Relaxed point defects in AgTa3O8 (C2/c)

Each is one defect in a periodic cell, named by the atoms that it adds and removes. Nearby atoms may have rearranged, and its site needn't be the most stable one. Unless it was free, the lattice is the bulk crystal's, which may come from another functional.

N in place of one O atom (Ag8NO63Ta24, charge +1), loosely relaxed in r2SCAN:
96
Lattice="0.194 0 10.3994 -9.5783 0 5.1999 0 -11.8921 0" pbc="T T T"
O -0.679 -3.883 0.946
Ag -0.003 -7.824 1.29
Ta -2.417 -10.873 1.352
Ta -2.431 -5.076 1.368
O -3.48 -6.689 2.11
O -3.669 -3.923 2.238
O -3.314 -0.422 2.405
O -1.444 -5.486 2.923
O -1.08 -1.966 2.947
O -1.187 -11.087 3.028
O -1.175 -8.345 3.387
O -6.024 -2.375 3.363
Ag -4.766 -10.095 3.896
Ta -7.157 -6.996 3.93
Ta -2.345 -6.989 3.893
Ta -4.796 -3.902 3.944
Ta -2.368 -1.007 3.965
O -3.549 -2.373 4.462
O -8.341 -11.08 4.775
O -3.726 -7.926 4.816
O -3.529 -5.122 4.786
O -8.531 -1.971 4.827
O -8.108 -5.516 4.897
O -3.217 -11.387 4.981
O -6.257 -0.445 5.417
O -1.45 -6.435 5.463
O -0.94 -9.892 5.587
O -5.917 -3.932 5.59
O -1.157 -0.801 5.637
O -6.034 -6.708 5.672
O -5.957 -9.466 5.947
O -1.096 -3.562 5.898
Ta -7.107 -10.84 6.439
Ta -2.298 -4.892 6.433
Ta -4.716 -7.932 6.52
Ta -7.244 -5.009 6.49
Ta 0.118 -2.01 6.479
Ta -9.531 -1.893 6.536
Ag -4.737 -1.8 6.502
Ta -2.292 -10.84 6.552
N -8.922 -3.835 6.845
O -3.461 -9.459 7.036
O -8.459 -9.901 7.421
O -3.463 -6.723 7.371
O -3.634 -3.927 7.406
O -8.232 -0.817 7.379
O -8.017 -6.5 7.553
O -3.195 -0.435 7.56
O -6.192 -11.413 8.019
O -1.372 -5.462 8.007
O -1.1 -11.085 8.244
O -5.74 -7.951 8.197
O -5.999 -5.109 8.224
O -0.931 -2.007 8.156
O -1.069 -8.326 8.559
O -5.916 -2.388 8.565
Ta -2.233 -6.945 9.04
Ag -9.275 -4.092 9.033
Ag 0.157 -4.107 9.019
Ag -4.648 -10.075 9.091
Ta -9.498 -9.886 9.1
Ta 0.154 -9.875 9.111
Ta -4.677 -3.952 9.082
Ta -7.03 -0.985 9.101
Ta -2.273 -1.023 9.119
Ta -7.087 -6.981 9.154
O -3.428 -2.396 9.626
O -8.249 -8.35 9.651
O -8.213 -11.093 9.958
O -3.564 -7.926 10.015
O -3.359 -5.109 9.973
O -8.408 -1.972 10.011
O -3.135 -11.42 10.17
O -7.964 -5.507 10.196
O -1.301 -6.428 10.624
O -6.117 -0.453 10.663
O -0.87 -9.905 10.785
O -5.867 -6.746 10.83
O -5.69 -3.946 10.775
O -1.129 -0.864 10.829
O -5.863 -9.485 11.162
Ta -7.061 -10.858 11.671
Ta -4.632 -7.992 11.661
Ag -9.442 -7.742 11.706
Ag -4.588 -1.839 11.72
Ta -7.014 -4.917 11.753
O -3.356 -9.473 12.246
O -8.191 -3.546 12.225
O -8.191 -0.788 12.544
O -8.383 -9.878 12.617
O -7.873 -6.43 12.76
O -6.129 -11.402 13.236
O -5.581 -7.915 13.375
O -5.809 -5.121 13.43
Ta -7.011 -1.008 14.25
O -8.132 -8.356 14.822

N in place of one O atom (Ag8NO63Ta24, charge +3), loosely relaxed in r2SCAN:
96
Lattice="0.194 0 10.3994 -9.5783 0 5.1999 0 -11.8921 0" pbc="T T T"
O -0.438 -3.871 1.013
Ta -2.435 -10.858 1.35
Ag -0.005 -7.775 1.29
O -3.551 -6.716 2.127
O -3.669 -3.891 2.216
O -3.27 -0.469 2.378
O -1.464 -5.504 2.892
O -1.172 -11.112 3.007
O -1.028 -2.055 2.954
O -1.199 -8.365 3.386
O -6.002 -2.362 3.375
Ag 0.065 -4.017 3.777
Ag -4.765 -10.114 3.902
Ta -2.335 -6.997 3.932
Ta -4.773 -3.904 3.91
Ta -2.352 -1.017 3.953
O -3.52 -2.376 4.461
O -8.358 -11.094 4.799
O -3.745 -7.914 4.827
O -3.509 -5.122 4.781
O -8.076 -5.488 4.908
O -8.488 -2.048 4.887
O -3.198 -11.418 4.966
O -6.264 -0.447 5.439
O -1.428 -6.448 5.475
O -0.938 -9.896 5.581
O -5.856 -3.909 5.586
O -1.136 -0.807 5.637
O -6.023 -6.704 5.681
O -1.043 -3.607 5.815
O -5.939 -9.466 5.931
Ta -2.287 -4.89 6.445
Ta -2.257 -10.87 6.538
Ta -7.109 -10.823 6.457
Ta -4.67 -8.006 6.549
Ta -7.019 -5.151 6.463
Ta -9.521 -1.793 6.532
Ag -4.731 -1.803 6.486
O -3.444 -9.485 7.048
N -8.858 -3.804 6.95
O -8.448 -9.851 7.419
O -3.434 -6.728 7.366
O -3.604 -3.912 7.407
O -8.243 -0.726 7.393
O -3.188 -0.459 7.541
O -8.048 -6.441 7.579
O -6.185 -11.392 8.031
O -1.356 -5.43 8.026
O -0.931 -2.046 8.147
O -1.101 -11.102 8.249
O -5.772 -7.909 8.176
O -5.958 -5.093 8.206
O -5.902 -2.36 8.545
O -1.089 -8.335 8.565
Ta -2.239 -6.944 9.029
Ag -4.638 -10.066 9.095
Ta -9.502 -9.889 9.082
Ta 0.147 -9.871 9.137
Ta -4.666 -3.886 9.084
Ta -7.03 -0.971 9.105
Ta -2.263 -1.005 9.096
Ta -7.127 -6.971 9.168
O -3.41 -2.382 9.632
O -8.276 -8.344 9.665
O -8.232 -11.113 9.958
O -3.575 -7.892 10.042
O -3.388 -5.106 9.975
O -8.399 -2.021 9.988
O -7.996 -5.404 10.115
O -3.138 -11.426 10.17
O -1.288 -6.366 10.601
O -6.132 -0.468 10.675
O -0.892 -9.882 10.799
O -5.933 -6.74 10.835
O -5.697 -3.927 10.761
O -1.098 -0.813 10.814
O -5.923 -9.515 11.123
Ta -4.731 -8.073 11.633
Ta -7.117 -10.897 11.688
Ag -9.452 -7.77 11.725
Ta -7.031 -4.906 11.715
Ta -9.444 -2.018 11.682
Ag -4.601 -1.826 11.713
Ta -2.423 -5.24 11.777
O -3.412 -9.488 12.257
O -8.209 -3.558 12.262
O -8.405 -9.888 12.631
O -8.195 -0.796 12.551
O -7.904 -6.411 12.734
O -6.142 -11.414 13.245
O -5.615 -7.911 13.355
O -5.816 -5.107 13.408
Ta -7.002 -6.972 14.295
Ag -9.404 -4.079 14.3
Ta -6.987 -1.009 14.274
O -8.152 -8.343 14.812

N in place of one O atom (Ag8NO63Ta24, atomic moments summing to 0.9 μB), loosely relaxed in r2SCAN:
96
Lattice="0.194 0 10.3994 -9.5783 0 5.1999 0 -11.8921 0" pbc="T T T"
O -1.298 -3.522 0.729
Ta -2.371 -10.903 1.318
Ag 0.005 -7.717 1.291
O -3.531 -6.751 2.149
O -3.749 -3.93 2.237
O -3.294 -0.455 2.392
O -1.464 -5.442 2.823
O -1.197 -11.086 3.043
O -1.038 -1.986 2.988
O -1.157 -8.321 3.353
O -6.03 -2.384 3.362
Ta -2.348 -6.964 3.839
Ag -4.772 -10.101 3.886
Ta 0.062 -9.873 3.896
Ta -7.168 -6.969 3.947
Ta -4.792 -3.925 3.928
Ta -2.37 -1.01 3.961
O -3.538 -2.38 4.469
O -8.336 -11.088 4.75
O -3.65 -7.971 4.808
O -3.508 -5.145 4.757
O -8.53 -2.012 4.841
O -3.22 -11.416 4.993
O -8.042 -5.497 4.984
O -1.415 -6.405 5.407
O -6.268 -0.469 5.419
O -0.95 -9.893 5.583
O -5.952 -6.794 5.612
O -5.828 -3.928 5.601
O -1.148 -0.823 5.647
O -1.068 -3.613 5.837
O -5.947 -9.524 5.961
Ta -2.294 -4.921 6.432
Ta -7.152 -10.868 6.455
Ta -4.702 -7.977 6.487
Ta -9.523 -2.062 6.541
Ta 0.118 -2.033 6.499
Ag -4.709 -1.784 6.509
Ta -2.279 -10.875 6.568
Ta -7.154 -4.93 6.593
O -3.446 -9.504 7.051
N -8.404 -3.605 7.179
O -3.438 -6.743 7.338
O -8.468 -9.866 7.416
O -3.605 -3.918 7.405
O -8.295 -0.766 7.354
O -7.976 -6.461 7.582
O -3.153 -0.464 7.59
O -6.21 -11.432 8.018
O -1.368 -5.466 8.003
O -1.077 -11.096 8.25
O -5.725 -7.967 8.183
O -0.936 -2.065 8.156
O -5.915 -5.146 8.252
O -5.904 -2.374 8.54
O -1.073 -8.324 8.554
Ta -2.255 -6.956 9.042
Ag -9.45 -4.073 9.015
Ta -7.099 -1.022 9.039
Ag -4.666 -10.095 9.09
Ta -4.665 -3.917 9.085
Ta -7.051 -7.001 9.166
Ta -2.218 -1.042 9.174
O -8.241 -8.349 9.66
O -3.428 -2.379 9.654
O -8.242 -11.1 9.944
O -3.407 -5.133 9.944
O -3.579 -7.939 10.01
O -8.428 -2.036 10.001
O -3.141 -11.423 10.157
O -7.957 -5.473 10.152
O -1.331 -6.382 10.609
O -6.18 -0.481 10.619
O -0.86 -9.872 10.78
O -5.879 -6.756 10.85
O -5.701 -3.929 10.773
O -1.087 -0.781 10.842
O -5.868 -9.511 11.143
Ta -7.054 -10.867 11.635
Ta -2.237 -4.899 11.645
Ta -4.597 -7.991 11.704
Ag -9.456 -7.738 11.695
Ta -7.023 -4.931 11.737
Ag -4.627 -1.804 11.708
O -3.363 -9.52 12.218
O -8.209 -3.576 12.237
O -8.373 -9.887 12.612
O -8.21 -0.82 12.552
O -7.902 -6.414 12.768
O -6.131 -11.439 13.207
O -5.639 -7.953 13.371
O -5.84 -5.137 13.447
Ta -9.405 -9.862 14.301
Ag -9.391 -4.168 14.328
Ta -7.011 -1.016 14.255
O -8.149 -8.337 14.84

N in place of one O atom (Ag8NO63Ta24, charge +2, atomic moments summing to 0.9 μB), loosely relaxed in r2SCAN:
96
Lattice="0.194 0 10.3994 -9.5783 0 5.1999 0 -11.8921 0" pbc="T T T"
O -0.547 -3.884 0.999
Ag 0.013 -7.804 1.289
Ta -2.429 -10.863 1.35
Ta -2.503 -5.172 1.374
O -3.499 -6.694 2.108
O -3.656 -3.91 2.222
O -3.291 -0.447 2.389
O -1.444 -5.509 2.919
O -1.184 -11.103 3.019
O -1.049 -2.018 2.952
O -1.193 -8.362 3.384
O -6.01 -2.372 3.367
Ag -4.772 -10.109 3.898
Ta -7.181 -6.977 3.915
Ta -2.349 -7.004 3.914
Ta -4.772 -3.904 3.909
Ta -2.356 -1.01 3.956
O -3.528 -2.376 4.456
O -8.354 -11.087 4.785
O -3.748 -7.925 4.821
O -3.519 -5.126 4.778
O -8.085 -5.49 4.897
O -8.51 -2.018 4.855
O -3.211 -11.405 4.972
O -6.264 -0.449 5.425
O -1.447 -6.452 5.47
O -0.946 -9.894 5.584
O -5.875 -3.92 5.582
O -1.146 -0.804 5.635
O -6.04 -6.702 5.683
O -5.961 -9.467 5.94
O -1.074 -3.585 5.867
Ta -7.117 -10.837 6.448
Ta -2.298 -4.895 6.437
Ta -2.283 -10.853 6.544
Ta -4.708 -7.969 6.535
Ta -7.115 -5.073 6.472
Ta -9.537 -1.851 6.527
Ag -4.738 -1.806 6.494
N -8.88 -3.835 6.913
O -3.466 -9.473 7.04
O -8.46 -9.881 7.422
O -3.457 -6.732 7.37
O -3.621 -3.928 7.407
O -8.245 -0.781 7.382
O -3.197 -0.448 7.546
O -8.037 -6.461 7.569
O -6.196 -11.408 8.023
O -1.368 -5.457 8.01
O -1.106 -11.096 8.246
O -5.766 -7.931 8.19
O -5.978 -5.098 8.208
O -0.931 -2.021 8.152
O -1.089 -8.34 8.557
O -5.913 -2.38 8.555
Ta -2.242 -6.953 9.028
Ag -9.459 -4.061 9.021
Ag -4.653 -10.073 9.094
Ta -9.503 -9.891 9.093
Ta 0.147 -9.876 9.121
Ag 0.128 -4.106 9.062
Ta -4.667 -3.92 9.088
Ta -7.038 -0.986 9.098
Ta -2.271 -1.01 9.103
Ta -7.116 -6.973 9.163
O -3.422 -2.388 9.62
O -8.27 -8.346 9.659
O -8.229 -11.106 9.96
O -3.572 -7.906 10.032
O -3.362 -5.104 9.977
O -8.41 -2.008 9.995
O -7.98 -5.442 10.149
O -3.139 -11.421 10.169
O -1.283 -6.404 10.602
O -6.132 -0.463 10.663
O -0.883 -9.896 10.79
O -5.905 -6.745 10.831
O -5.689 -3.94 10.767
O -1.117 -0.841 10.818
O -5.895 -9.501 11.149
Ta -4.691 -8.034 11.649
Ta -7.094 -10.885 11.681
Ag -9.444 -7.757 11.717
Ta -7.027 -4.908 11.733
Ta -9.454 -2.014 11.683
Ag -4.595 -1.829 11.711
O -8.198 -3.547 12.244
O -3.385 -9.477 12.251
O -8.192 -0.79 12.544
O -8.398 -9.885 12.621
O -7.888 -6.416 12.745
O -6.138 -11.413 13.24
O -5.593 -7.9 13.368
O -5.808 -5.111 13.413
Ta -7 -1.018 14.262
O -8.149 -8.345 14.81
